Relaxed structures: Fm-3m Pt(111) on R-3m KPrTe2(10-14)

20 cells of Pt(111) on 3 of KPrTe2(10-14), with [2-1-1] along [20-2-1]; the film is strained by +0.8% and −0.2% in the plane and −0.2% along its normal. The learned potential PET-MAD placed the film on the substrate, for up to three pairs of terminations. DFT then relaxed up to 6 Å on each side of the interface, with the rest of the substrate held and the rest of the film rigid, and the same atoms of each slab alone.

The interface (K21Pr21Pt120Te42), relaxed in r2SCAN+rVV10:
204
Lattice="0 9.7197 0 -13.8784 0 0 0 0 48" pbc="T T F"
Te -11.56 8.751 6.876
Te -6.934 8.751 6.876
Te -2.307 8.751 6.876
K -13.873 6.1 7.037
K -9.247 6.1 7.037
K -4.62 6.1 7.037
Te -11.564 3.392 7.195
Te -6.938 3.392 7.195
Te -2.312 3.392 7.195
Pr -13.875 1.121 7.275
Pr -9.249 1.121 7.275
Pr -4.623 1.121 7.275
Te -9.253 1.257 10.401
Te -4.627 1.257 10.401
Te -0.001 1.257 10.401
Pr -11.565 3.522 10.427
Pr -6.939 3.522 10.427
Pr -2.313 3.522 10.427
K -11.565 8.35 10.415
K -6.939 8.35 10.415
K -2.313 8.35 10.415
Te -9.257 5.741 10.56
Te -4.63 5.741 10.56
Te -0.004 5.741 10.56
Te -11.565 3.548 13.681
Te -6.939 3.548 13.681
Te -2.313 3.548 13.681
K -9.252 0.912 13.816
K -4.626 0.912 13.816
K 0 0.912 13.816
Pr -9.252 5.772 13.816
Pr -4.626 5.772 13.816
Pr 0 5.772 13.816
Te -11.565 7.997 13.951
Te -6.939 7.997 13.951
Te -2.313 7.997 13.951
Te -9.252 5.75 17.028
Te -4.626 5.75 17.028
Te 0 5.75 17.028
K -11.565 3.114 17.163
K -6.939 3.114 17.163
K -2.313 3.114 17.163
Pr -11.565 7.974 17.163
Pr -6.939 7.974 17.163
Pr -2.313 7.974 17.163
Te -9.252 0.479 17.298
Te -4.626 0.479 17.298
Te 0 0.479 17.298
Te -11.565 7.951 20.375
Te -6.939 7.951 20.375
Te -2.313 7.951 20.375
Pr -9.252 0.456 20.51
Pr -4.626 0.456 20.51
Pr 0 0.456 20.51
K -9.252 5.316 20.51
K -4.626 5.316 20.51
K 0 5.316 20.51
Te -11.565 2.681 20.645
Te -6.939 2.681 20.645
Te -2.313 2.681 20.645
Te -9.256 0.484 23.688
Te -4.631 0.466 23.685
Te -0.004 0.465 23.685
Pr -11.577 2.718 23.863
Pr -6.937 2.72 23.862
Pr -2.317 2.689 23.899
K -11.563 7.534 23.853
K -6.951 7.534 23.853
K -2.318 7.548 23.882
Te -9.259 4.913 23.966
Te -4.602 4.918 24.022
Te -0.033 4.918 24.021
K -13.804 0.002 26.982
K -4.735 0.005 26.982
K -9.263 9.709 26.992
Te -11.579 2.557 27.105
Te -6.953 2.563 27.099
Pr -9.267 4.813 27.236
Te -2.326 2.494 27.286
Pr -4.631 4.808 27.3
Pr -0.021 4.807 27.299
Te -11.562 7.105 27.387
Te -6.974 7.101 27.386
Te -2.333 7.345 27.627
Pt -12.045 3.406 29.624
Pt -6.521 3.406 29.625
Pt -2.345 0.975 29.701
Pt -3.76 3.368 29.742
Pt -0.928 3.367 29.734
Pt -2.344 5.718 29.724
Pt -10.673 5.865 29.727
Pt -7.891 5.868 29.73
Pt -12.044 8.32 29.732
Pt -6.52 8.32 29.731
Pt -10.657 1.018 29.792
Pt -7.908 1.018 29.798
Pt -9.282 3.426 29.788
Pt -3.767 8.31 29.779
Pt -0.918 8.311 29.778
Pt -13.426 1.009 29.896
Pt -5.139 1.01 29.895
Pt -13.442 5.888 29.884
Pt -5.124 5.887 29.883
Pt -9.282 8.344 29.89
Pt -13.445 4.203 32.029
Pt -5.123 4.205 32.033
Pt -10.685 4.278 32.023
Pt -7.882 4.277 32.024
Pt -2.344 4.269 32.038
Pt -12.05 1.842 32.102
Pt -9.284 1.839 32.103
Pt -6.517 1.842 32.104
Pt -3.723 1.817 32.103
Pt -0.966 1.818 32.102
Pt -12.043 6.69 32.115
Pt -9.283 6.676 32.087
Pt -6.524 6.69 32.116
Pt -3.72 6.669 32.097
Pt -0.968 6.669 32.096
Pt -13.454 9.064 32.057
Pt -10.683 9.138 32.106
Pt -7.883 9.136 32.107
Pt -5.112 9.065 32.058
Pt -2.344 9.144 32.059
Pt -12.073 0.206 34.322
Pt -6.494 0.205 34.322
Pt -3.731 0.204 34.335
Pt -0.958 0.204 34.334
Pt -13.45 2.643 34.334
Pt -10.674 2.649 34.313
Pt -7.894 2.649 34.314
Pt -5.117 2.643 34.335
Pt -2.344 2.643 34.308
Pt -12.063 5.057 34.309
Pt -9.284 5.065 34.314
Pt -6.505 5.057 34.309
Pt -3.733 5.062 34.322
Pt -0.956 5.062 34.321
Pt -13.449 7.501 34.343
Pt -10.666 7.503 34.337
Pt -7.902 7.503 34.338
Pt -5.118 7.501 34.343
Pt -2.344 7.504 34.318
Pt -9.284 0.22 34.353
Pt -13.447 1.014 36.558
Pt -10.671 1.014 36.558
Pt -7.895 1.014 36.558
Pt -5.12 1.014 36.558
Pt -2.344 1.014 36.558
Pt -12.059 3.444 36.558
Pt -9.283 3.444 36.558
Pt -6.507 3.444 36.558
Pt -3.732 3.444 36.558
Pt -0.956 3.444 36.558
Pt -13.447 5.874 36.558
Pt -10.671 5.874 36.558
Pt -7.895 5.874 36.558
Pt -5.12 5.874 36.558
Pt -2.344 5.874 36.558
Pt -12.059 8.304 36.558
Pt -9.283 8.304 36.558
Pt -6.507 8.304 36.558
Pt -3.732 8.304 36.558
Pt -0.956 8.304 36.558
Pt -12.056 1.827 38.8
Pt -9.28 1.827 38.8
Pt -6.505 1.827 38.8
Pt -3.729 1.827 38.8
Pt -0.953 1.827 38.8
Pt -13.444 4.257 38.8
Pt -10.668 4.257 38.8
Pt -7.892 4.257 38.8
Pt -5.117 4.257 38.8
Pt -2.341 4.257 38.8
Pt -12.056 6.687 38.8
Pt -9.28 6.687 38.8
Pt -6.505 6.687 38.8
Pt -3.729 6.687 38.8
Pt -0.953 6.687 38.8
Pt -13.444 9.117 38.8
Pt -10.668 9.117 38.8
Pt -7.892 9.117 38.8
Pt -5.117 9.117 38.8
Pt -2.341 9.117 38.8
Pt -12.053 0.212 41.083
Pt -9.278 0.212 41.083
Pt -6.502 0.212 41.083
Pt -3.727 0.212 41.083
Pt -0.951 0.212 41.083
Pt -13.441 2.642 41.083
Pt -10.666 2.642 41.083
Pt -7.89 2.642 41.083
Pt -5.114 2.642 41.083
Pt -2.339 2.642 41.083
Pt -12.053 5.072 41.083
Pt -9.278 5.072 41.083
Pt -6.502 5.072 41.083
Pt -3.727 5.072 41.083
Pt -0.951 5.072 41.083
Pt -13.441 7.502 41.083
Pt -10.666 7.502 41.083
Pt -7.89 7.502 41.083
Pt -5.114 7.502 41.083
Pt -2.339 7.502 41.083

The strained slab of Fm-3m Pt(111) alone (Pt120), relaxed in r2SCAN+rVV10:
120
Lattice="0 9.7197 0 -13.8784 0 0 0 0 25.6" pbc="T T F"
Pt -13.444 1.023 7.191
Pt -10.669 1.023 7.191
Pt -7.893 1.023 7.191
Pt -5.117 1.023 7.191
Pt -2.341 1.023 7.191
Pt -12.056 3.453 7.191
Pt -9.281 3.453 7.191
Pt -6.505 3.453 7.191
Pt -3.729 3.453 7.191
Pt -0.954 3.453 7.191
Pt -13.444 5.883 7.191
Pt -10.669 5.883 7.191
Pt -7.893 5.883 7.191
Pt -5.117 5.883 7.191
Pt -2.341 5.883 7.191
Pt -12.056 8.313 7.191
Pt -9.281 8.313 7.191
Pt -6.505 8.313 7.191
Pt -3.729 8.313 7.191
Pt -0.954 8.313 7.191
Pt -12.057 1.833 9.457
Pt -9.281 1.833 9.457
Pt -6.505 1.833 9.457
Pt -3.73 1.833 9.457
Pt -0.954 1.833 9.457
Pt -13.445 4.263 9.457
Pt -10.669 4.263 9.457
Pt -7.893 4.263 9.457
Pt -5.118 4.263 9.457
Pt -2.342 4.263 9.457
Pt -12.057 6.693 9.457
Pt -9.281 6.693 9.457
Pt -6.505 6.693 9.457
Pt -3.73 6.693 9.457
Pt -0.954 6.693 9.457
Pt -13.445 9.123 9.457
Pt -10.669 9.123 9.457
Pt -7.893 9.123 9.457
Pt -5.118 9.123 9.457
Pt -2.342 9.123 9.457
Pt -12.057 0.203 11.69
Pt -9.281 0.203 11.69
Pt -6.506 0.203 11.69
Pt -3.73 0.203 11.69
Pt -0.954 0.203 11.69
Pt -13.445 2.633 11.69
Pt -10.669 2.633 11.69
Pt -7.893 2.633 11.69
Pt -5.118 2.633 11.69
Pt -2.342 2.633 11.69
Pt -12.057 5.063 11.69
Pt -9.281 5.063 11.69
Pt -6.506 5.063 11.69
Pt -3.73 5.063 11.69
Pt -0.954 5.063 11.69
Pt -13.445 7.493 11.69
Pt -10.669 7.493 11.69
Pt -7.893 7.493 11.69
Pt -5.118 7.493 11.69
Pt -2.342 7.493 11.69
Pt -13.444 1.013 13.92
Pt -10.668 1.013 13.92
Pt -7.892 1.013 13.92
Pt -5.117 1.013 13.92
Pt -2.341 1.013 13.92
Pt -12.056 3.443 13.92
Pt -9.28 3.443 13.92
Pt -6.504 3.443 13.92
Pt -3.729 3.443 13.92
Pt -0.953 3.443 13.92
Pt -13.444 5.873 13.92
Pt -10.668 5.873 13.92
Pt -7.892 5.873 13.92
Pt -5.117 5.873 13.92
Pt -2.341 5.873 13.92
Pt -12.056 8.303 13.92
Pt -9.28 8.303 13.92
Pt -6.504 8.303 13.92
Pt -3.729 8.303 13.92
Pt -0.953 8.303 13.92
Pt -12.053 1.826 16.162
Pt -9.277 1.826 16.162
Pt -6.502 1.826 16.162
Pt -3.726 1.826 16.162
Pt -0.95 1.826 16.162
Pt -13.441 4.256 16.162
Pt -10.665 4.256 16.162
Pt -7.889 4.256 16.162
Pt -5.114 4.256 16.162
Pt -2.338 4.256 16.162
Pt -12.053 6.686 16.162
Pt -9.277 6.686 16.162
Pt -6.502 6.686 16.162
Pt -3.726 6.686 16.162
Pt -0.95 6.686 16.162
Pt -13.441 9.116 16.162
Pt -10.665 9.116 16.162
Pt -7.889 9.116 16.162
Pt -5.114 9.116 16.162
Pt -2.338 9.116 16.162
Pt -12.05 0.211 18.445
Pt -9.275 0.211 18.445
Pt -6.499 0.211 18.445
Pt -3.723 0.211 18.445
Pt -0.948 0.211 18.445
Pt -13.438 2.641 18.445
Pt -10.663 2.641 18.445
Pt -7.887 2.641 18.445
Pt -5.111 2.641 18.445
Pt -2.336 2.641 18.445
Pt -12.05 5.071 18.445
Pt -9.275 5.071 18.445
Pt -6.499 5.071 18.445
Pt -3.723 5.071 18.445
Pt -0.948 5.071 18.445
Pt -13.438 7.501 18.445
Pt -10.663 7.501 18.445
Pt -7.887 7.501 18.445
Pt -5.111 7.501 18.445
Pt -2.336 7.501 18.445
